Relaxed structures: PdSe2

In PdSe2, one Pd atom in 8 was replaced by Zn, Mo or Sb. All runs used one cell of 24 atoms, in which the atoms and the lattice relaxed.

Zn substituting for Pd in PdSe2 (Pa-3), 1 in 8, relaxed in r2SCAN:
{"group": "R-3", "cell": {"a": 8.856, "c": 21.581}, "sites": [["Pd", "3b", 0, 0, 0.5], ["Pd", "9d", 0, 0.5, 0.5], ["Pd", "9e", 0, 0.5, 0], ["Se", "6c", 0, 0, 0.1949], ["Se", "6c", 0, 0, 0.3049], ["Se", "18f", 0.0196, 0.2648, 0.066], ["Se", "18f", 0.0199, 0.26, 0.5652], ["Zn", "3a", 0, 0, 0]]}

Zn substituting for Pd in PdSe2 (Pa-3), 1 in 8, relaxed in PBEsol:
{"group": "R-3", "cell": {"a": 8.736, "c": 21.294}, "sites": [["Pd", "3b", 0, 0, 0.5], ["Pd", "9d", 0, 0.5, 0.5], ["Pd", "9e", 0, 0.5, 0], ["Se", "6c", 0, 0, 0.1924], ["Se", "6c", 0, 0, 0.307], ["Se", "18f", 0.014, 0.262, 0.0653], ["Se", "18f", 0.0157, 0.2576, 0.5647], ["Zn", "3a", 0, 0, 0]]}

Zn substituting for Pd in PdSe2 (Pa-3), 1 in 8, relaxed in HSE06:
{"group": "R-3", "cell": {"a": 8.836, "c": 21.443}, "sites": [["Pd", "3b", 0, 0, 0.5], ["Pd", "9d", 0, 0.5, 0.5], ["Pd", "9e", 0, 0.5, 0], ["Se", "6c", 0, 0, 0.195], ["Se", "6c", 0, 0, 0.3041], ["Se", "18f", 0.0196, 0.2593, 0.5656], ["Se", "18f", 0.0209, 0.267, 0.0668], ["Zn", "3a", 0, 0, 0]]}

Zn substituting for Pd in PdSe2 (Pa-3), 1 in 8, relaxed in HISS:
{"group": "R-3", "cell": {"a": 8.858, "c": 21.232}, "sites": [["Pd", "3b", 0, 0, 0.5], ["Pd", "9d", 0, 0.5, 0.5], ["Pd", "9e", 0, 0.5, 0], ["Se", "6c", 0, 0, 0.195], ["Se", "6c", 0, 0, 0.3032], ["Se", "18f", 0.0191, 0.7614, 0.5671], ["Se", "18f", 0.0223, 0.7567, 0.0677], ["Zn", "3a", 0, 0, 0]]}

Mo substituting for Pd in PdSe2 (Pa-3), 1 in 8, relaxed in r2SCAN:
{"group": "R-3", "cell": {"a": 8.819, "c": 21.365}, "sites": [["Mo", "3a", 0, 0, 0], ["Pd", "3b", 0, 0, 0.5], ["Pd", "9d", 0, 0.5, 0.5], ["Pd", "9e", 0, 0.5, 0], ["Se", "6c", 0, 0, 0.1943], ["Se", "6c", 0, 0, 0.3053], ["Se", "18f", 0.0082, 0.2549, 0.5637], ["Se", "18f", 0.0225, 0.2521, 0.0631]]}

Mo substituting for Pd in PdSe2 (Pa-3), 1 in 8, relaxed in PBEsol:
{"group": "R-3", "cell": {"a": 8.713, "c": 21.063}, "sites": [["Mo", "3a", 0, 0, 0], ["Pd", "3b", 0, 0, 0.5], ["Pd", "9d", 0, 0.5, 0.5], ["Pd", "9e", 0, 0.5, 0], ["Se", "6c", 0, 0, 0.1915], ["Se", "6c", 0, 0, 0.3066], ["Se", "18f", 0.0031, 0.7512, 0.5628], ["Se", "18f", 0.0176, 0.7663, 0.0628]]}

Mo substituting for Pd in PdSe2 (Pa-3), 1 in 8, relaxed in HSE06:
{"group": "R-3", "cell": {"a": 8.792, "c": 21.182}, "sites": [["Mo", "3a", 0, 0, 0], ["Pd", "3b", 0, 0, 0.5], ["Pd", "9d", 0, 0.5, 0.5], ["Pd", "9e", 0, 0.5, 0], ["Se", "6c", 0, 0, 0.1943], ["Se", "6c", 0, 0, 0.305], ["Se", "18f", 0.0086, 0.256, 0.5641], ["Se", "18f", 0.026, 0.2527, 0.0633]]}

Mo substituting for Pd in PdSe2 (Pa-3), 1 in 8, relaxed in HISS:
{"group": "R-3", "cell": {"a": 8.802, "c": 21.087}, "sites": [["Mo", "3a", 0, 0, 0], ["Pd", "3b", 0, 0, 0.5], ["Pd", "9d", 0, 0.5, 0.5], ["Pd", "9e", 0, 0.5, 0], ["Se", "6c", 0, 0, 0.1954], ["Se", "6c", 0, 0, 0.305], ["Se", "18f", 0.0093, 0.7519, 0.5647], ["Se", "18f", 0.0297, 0.777, 0.064]]}

Sb substituting for Pd in PdSe2 (Pa-3), 1 in 8, relaxed in r2SCAN:
{"group": "R-3", "cell": {"a": 8.981, "c": 21.796}, "sites": [["Pd", "3b", 0, 0, 0.5], ["Pd", "9d", 0, 0.5, 0.5], ["Pd", "9e", 0, 0.5, 0], ["Sb", "3a", 0, 0, 0], ["Se", "6c", 0, 0, 0.1941], ["Se", "6c", 0, 0, 0.3035], ["Se", "18f", 0.0176, 0.7596, 0.5655], ["Se", "18f", 0.0204, 0.7385, 0.0702]]}

Sb substituting for Pd in PdSe2 (Pa-3), 1 in 8, relaxed in PBEsol:
{"group": "R-3", "cell": {"a": 8.848, "c": 21.577}, "sites": [["Pd", "3b", 0, 0, 0.5], ["Pd", "9d", 0, 0.5, 0.5], ["Pd", "9e", 0, 0.5, 0], ["Sb", "3a", 0, 0, 0], ["Se", "6c", 0, 0, 0.1921], ["Se", "6c", 0, 0, 0.3056], ["Se", "18f", 0.0112, 0.2549, 0.5648], ["Se", "18f", 0.0165, 0.2808, 0.0703]]}

Sb substituting for Pd in PdSe2 (Pa-3), 1 in 8, relaxed in HSE06:
{"group": "R-3", "cell": {"a": 8.952, "c": 21.668}, "sites": [["Pd", "3b", 0, 0, 0.5], ["Pd", "9d", 0, 0.5, 0.5], ["Pd", "9e", 0, 0.5, 0], ["Sb", "3a", 0, 0, 0], ["Se", "6c", 0, 0, 0.1941], ["Se", "6c", 0, 0, 0.3026], ["Se", "18f", 0.0173, 0.2565, 0.566], ["Se", "18f", 0.022, 0.2827, 0.0706]]}

Sb substituting for Pd in PdSe2 (Pa-3), 1 in 8, relaxed in HISS:
{"group": "R-3", "cell": {"a": 8.965, "c": 21.554}, "sites": [["Pd", "3b", 0, 0, 0.5], ["Pd", "9d", 0, 0.5, 0.5], ["Pd", "9e", 0, 0.5, 0], ["Sb", "3a", 0, 0, 0], ["Se", "6c", 0, 0, 0.1936], ["Se", "6c", 0, 0, 0.3009], ["Se", "18f", 0.0176, 0.2542, 0.5677], ["Se", "18f", 0.0242, 0.2825, 0.0711]]}
